Relaxed surfaces of C5TiTaSc4 (Cm)

Miller indices refer to the conventional cell with roughly a = 5.6 Å, b = 9.8 Å, c = 5.6 Å, beta = 110.6°. A slab's termination, or an adsorbate's site, needn't be the most stable one. Unless it was free, the lattice is the bulk crystal's, which may come from another functional.

A (31-1) slab (30 C, 24 Sc, 6 Ta and 6 Ti atoms, net moment 2.2 μB), relaxed in r2SCAN with the first 26 atoms held:
66
Lattice="7.215 0 0 -3.0307 10.8863 0 0 0 25.9888" pbc="T T F"
Sc 1.392 4.434 11.112
C 4.39 6.991 11.149
Sc -0.151 9.87 11.145
C 5.923 1.532 11.152
C -0.761 4.83 11.723
C -2.292 10.292 11.717
Sc 3.76 1.955 11.771
Sc 2.226 7.38 11.807
Ti 4.262 5.003 12.188
C -0.011 7.858 12.359
Ta 2.924 10.721 12.584
C 3.813 0.041 12.996
Sc -0.728 2.919 12.993
C 2.315 5.468 12.999
Sc -2.216 8.37 12.959
C 4.346 3.341 13.565
Sc 0.152 5.891 13.618
C 2.846 8.766 13.571
Sc 1.649 0.43 13.654
Ti 0.654 8.939 14.035
C 6.627 0.908 14.207
Ta 2.347 3.771 14.432
Sc 4.422 1.42 14.807
C 0.205 3.977 14.844
Sc 2.879 6.855 14.84
C -1.293 9.403 14.847
Sc -0.242 1.902 7.574
C 2.754 4.648 7.739
Sc 0.792 4.96 8.115
C 4.982 2.325 8.176
Sc -0.915 10.45 8.235
C 0.121 0.083 8.664
Ta 3.025 2.896 8.823
Ti 1.155 8.084 8.964
C 0.728 3.06 9.189
Sc 3.489 5.866 9.313
C -0.762 8.48 9.274
Sc 5.07 0.433 9.384
C 2.829 0.88 9.832
C 1.272 6.32 9.85
Sc 5.851 3.402 9.977
Sc 4.254 9.03 9.994
C 2.036 9.233 10.23
Ti 0.714 1.117 10.33
C 3.625 3.949 10.498
Ta -0.756 6.772 10.804
C 2.256 1.862 15.534
Sc 5.261 4.32 15.457
C 0.738 7.23 15.515
Sc 3.651 9.852 15.46
Ti 0.154 2.019 15.786
C 2.985 4.815 16.128
Ta -1.234 7.733 16.219
C 1.583 10.436 16.371
Sc 0.686 5.318 16.632
Sc -0.666 10.723 16.603
C 5.347 2.441 16.698
C 3.718 7.904 16.878
C -1.496 5.754 17.011
Sc 3.228 2.916 17.245
C 0.186 0.315 17.28
Sc 1.477 8.483 17.303
Ti 3.911 6.034 17.531
Ta 5.501 0.727 17.685
C -0.686 8.832 17.781
Sc 4.598 9.287 18.431

A (021) slab (15 C, 12 Sc, 3 Ta and 3 Ti atoms, net moment 1.9 μB), relaxed in r2SCAN with the first 11 atoms held:
33
Lattice="5.6483 0 0 0.7387 7.1771 0 0 0 24.8884" pbc="T T F"
Sc 3.688 3.097 11.03
C 2.839 1.032 11.352
Ta 2.452 6.316 11.634
C 1.795 4.229 11.769
Sc 0.864 2.15 12.045
C 0.754 7.166 12.426
Sc 5.504 5.042 12.833
C 4.619 2.968 13.123
Ti 3.911 0.837 13.217
C 3.577 6.168 13.542
Sc 2.68 4.086 13.859
Sc 0.67 6.317 7.491
C 5.509 4.374 7.868
C 3.938 0.398 8.144
Ta 4.603 2.529 8.239
Sc 3.689 5.435 8.564
C 2.892 3.321 8.919
Sc 1.985 1.203 9.231
C 1.772 6.269 9.423
Ti 1.129 4.182 9.634
C 5.654 2.309 9.957
Sc 4.767 0.217 10.292
Sc 1.599 6.955 14.612
C 0.734 4.89 14.923
Ta 5.27 3.006 15.238
C 4.641 0.911 15.489
Sc 4.396 5.996 15.66
C 3.54 3.849 15.94
Sc 2.71 1.748 16.319
Ti 1.806 4.647 16.625
C 2.477 6.788 16.704
C 0.925 2.815 16.977
Sc 0.117 0.864 17.398

A (130) slab (20 C, 16 Sc, 4 Ta and 4 Ti atoms, net moment 4.6 μB), relaxed in r2SCAN with the first 17 atoms held:
44
Lattice="5.6493 0 0 -2.5217 9.2707 0 0 0 25.5105" pbc="T T F"
C 3.136 7.462 10.927
C 2.065 4.452 11.035
C 1.051 1.423 11.155
Sc 4.774 0.181 11.634
Ta 0.358 3.476 11.642
Sc 1.21 6.482 11.829
C -0.732 5.247 12.332
C 0.311 8.453 12.519
Sc -1.627 7.254 12.992
Ti 1.705 1.013 13.172
Sc 2.98 4.292 13.198
C 1.051 3.003 13.698
C 3.107 9.264 13.806
C 2.094 6.235 13.926
Sc 0.168 4.993 14.405
Ta 1.401 8.288 14.413
Sc 4.774 2.023 14.6
Sc -0.696 6.989 7.61
Sc 3.888 3.966 7.746
Ti 2.701 0.722 7.87
C 2.151 2.627 8.16
C 3.131 5.942 8.324
C -1.503 8.883 8.31
Sc 1.231 4.692 8.905
Ta 2.465 7.83 9.036
Sc 0.177 1.649 9.081
C 3.85 0.437 9.488
C -0.734 3.692 9.675
Sc 2.982 2.46 10.291
Ti 3.874 5.433 10.449
Sc -0.566 8.715 10.454
C 2.801 0.74 15.211
C 3.914 4.039 15.382
Sc 1.942 2.79 15.764
Ti 2.813 5.913 15.812
Sc -1.69 9.068 15.984
C 2.035 7.786 16.473
C 1.09 4.764 16.599
C -0.086 1.827 16.731
Ta -0.608 3.739 17.053
Sc 3.683 0.374 17.155
C -1.346 6.978 17.254
C -0.649 7.966 17.717
Sc 0.966 6.515 17.841

A (11-1) slab (15 C, 12 Sc, 3 Ta and 3 Ti atoms, net moment 0.5 μB), relaxed in r2SCAN with the first 11 atoms held:
33
Lattice="5.6499 0 0 1.7809 6.0899 0 0 0 26.7765" pbc="T T F"
Sc 5.678 1.668 11.667
Sc 6.557 4.672 11.683
C 1.907 2.77 12.371
C 2.775 5.82 12.361
Ti 3.739 3.835 12.788
Ta 2.64 0.869 13.252
C 4.5 2.012 13.661
C 5.411 5.049 13.672
Sc 5.481 0.073 14.381
Sc 6.348 3.081 14.39
C 1.792 1.125 15.109
Sc 2.975 4.125 7.546
Sc 2.07 1.024 7.581
C 3.805 2.202 8.135
C 4.717 5.24 8.162
Ti 4.749 0.258 8.703
Ta 5.478 3.355 9.048
C 0.802 1.409 9.373
C 1.693 4.476 9.362
Sc 2.664 2.549 10.196
Sc 3.522 5.555 10.206
C 4.629 3.601 10.872
Sc 3.746 2.186 15.92
Sc 4.645 5.276 15.888
C 4.717 0.3 16.595
C 5.58 3.314 16.581
Ti 0.92 1.36 16.99
Ta 1.549 4.505 17.556
C 3.431 5.627 17.792
C 2.586 2.545 17.868
Sc 3.404 0.584 18.581
Sc 4.364 3.756 18.57
C 6.104 4.833 19.148

A (110) slab (15 C, 12 Sc, 3 Ta and 3 Ti atoms, net moment 2.1 μB), relaxed in r2SCAN with the first 11 atoms held:
33
Lattice="5.6493 0 0 1.0425 5.5529 0 0 0 28.0812" pbc="T T F"
Sc 5.817 4.628 12.076
C 1.051 2.551 12.456
Ti 1.705 0.564 12.994
C 3.875 4.204 13.341
Sc 4.774 2.152 13.726
C 6.672 5.549 14.052
Sc 1.937 3.401 14.348
C 2.832 1.333 14.779
Ta 4.965 5.006 15.064
C 5.658 2.984 15.667
Sc 0.895 0.937 16.005
Sc 1.206 1.369 7.536
C 3.054 4.91 7.94
C 5.008 1.275 8.617
Ti 3.861 3.088 8.58
Sc 1.196 4.61 9.074
C 2.078 2.425 9.388
Sc 3.026 0.324 9.653
C 4.882 3.821 10.166
Ta 0.393 1.893 10.474
C 2.056 5.467 11.018
Sc 2.966 3.427 11.411
Sc 3.753 2.135 16.676
C 4.644 0.069 17.101
Ti 6.279 3.661 17.597
C 1.822 1.731 17.939
Sc 3.683 5.211 18.41
C 4.58 3.107 18.717
Sc 5.498 0.922 19.014
Ta 2.814 2.467 19.533
C 1.679 4.291 19.53
C 3.615 0.632 20.186
Sc 5.479 4.157 20.561

A (31-2) slab (30 C, 24 Sc, 6 Ta and 6 Ti atoms, net moment 3.8 μB), relaxed in r2SCAN with the first 25 atoms held:
66
Lattice="7.215 0 0 2.4524 11.403 0 0 0 25.2073" pbc="T T F"
Sc 7.453 11.252 10.702
Sc 5.257 4.585 10.978
C 5.346 6.836 11.09
C 5.299 11.203 11.429
Ta 5.378 9.015 11.517
Sc 2.88 2.088 11.609
C 3.02 4.435 11.693
Sc 3.183 6.767 11.837
Ti 3.108 11.278 11.919
C 3.235 9.035 11.977
C 0.739 1.997 12.314
Sc 8.03 4.28 12.466
Sc 8.287 9.015 12.741
C 8.376 11.267 12.854
C 5.876 4.231 13.193
Ta 5.955 2.043 13.281
Sc 5.909 6.518 13.373
C 6.05 8.866 13.456
Sc 6.213 11.197 13.6
C 3.813 2.063 13.741
Ti 3.685 4.306 13.683
C 3.769 6.427 14.078
Sc 3.845 8.71 14.23
Sc 1.649 2.043 14.505
C 1.738 4.294 14.618
Sc 8.718 7.287 7.483
C 8.779 9.448 7.668
Ta 6.277 0.18 8.044
C 6.285 2.29 7.995
Sc 6.461 4.557 8.102
C 6.691 6.924 8.175
Sc 6.736 9.28 8.355
C 4.339 0.177 8.553
Ti 4.325 2.441 8.602
C 4.392 4.543 8.834
Sc 4.512 6.764 8.961
Sc 2.249 0.228 9.251
C 2.386 2.424 9.403
C 2.322 6.783 9.488
Ta 2.396 4.564 9.756
Sc 2.318 9.093 9.797
C 7.199 0.014 9.888
Sc 7.42 2.336 9.972
Ti 7.314 6.825 10.103
C 7.446 4.589 10.158
C 7.381 8.962 10.56
C 8.87 8.673 15.009
Ta 1.751 6.477 15.073
C 6.618 1.882 15.24
Sc 8.94 10.956 15.185
Sc 6.769 4.178 15.407
Ti 6.697 8.745 15.432
C 6.794 6.48 15.686
C 6.745 10.844 15.777
Sc 4.42 1.642 15.976
Sc 4.608 6.525 16.22
C 4.711 8.731 16.357
Ta 4.752 10.871 16.501
C 2.324 1.686 16.639
Sc 2.357 3.96 16.852
C 2.393 6.362 16.996
Ti 0.379 1.694 17.138
Sc 2.632 8.752 17.092
C 2.785 11.018 17.165
C 7.538 3.823 17.485
Sc 7.572 5.949 17.721
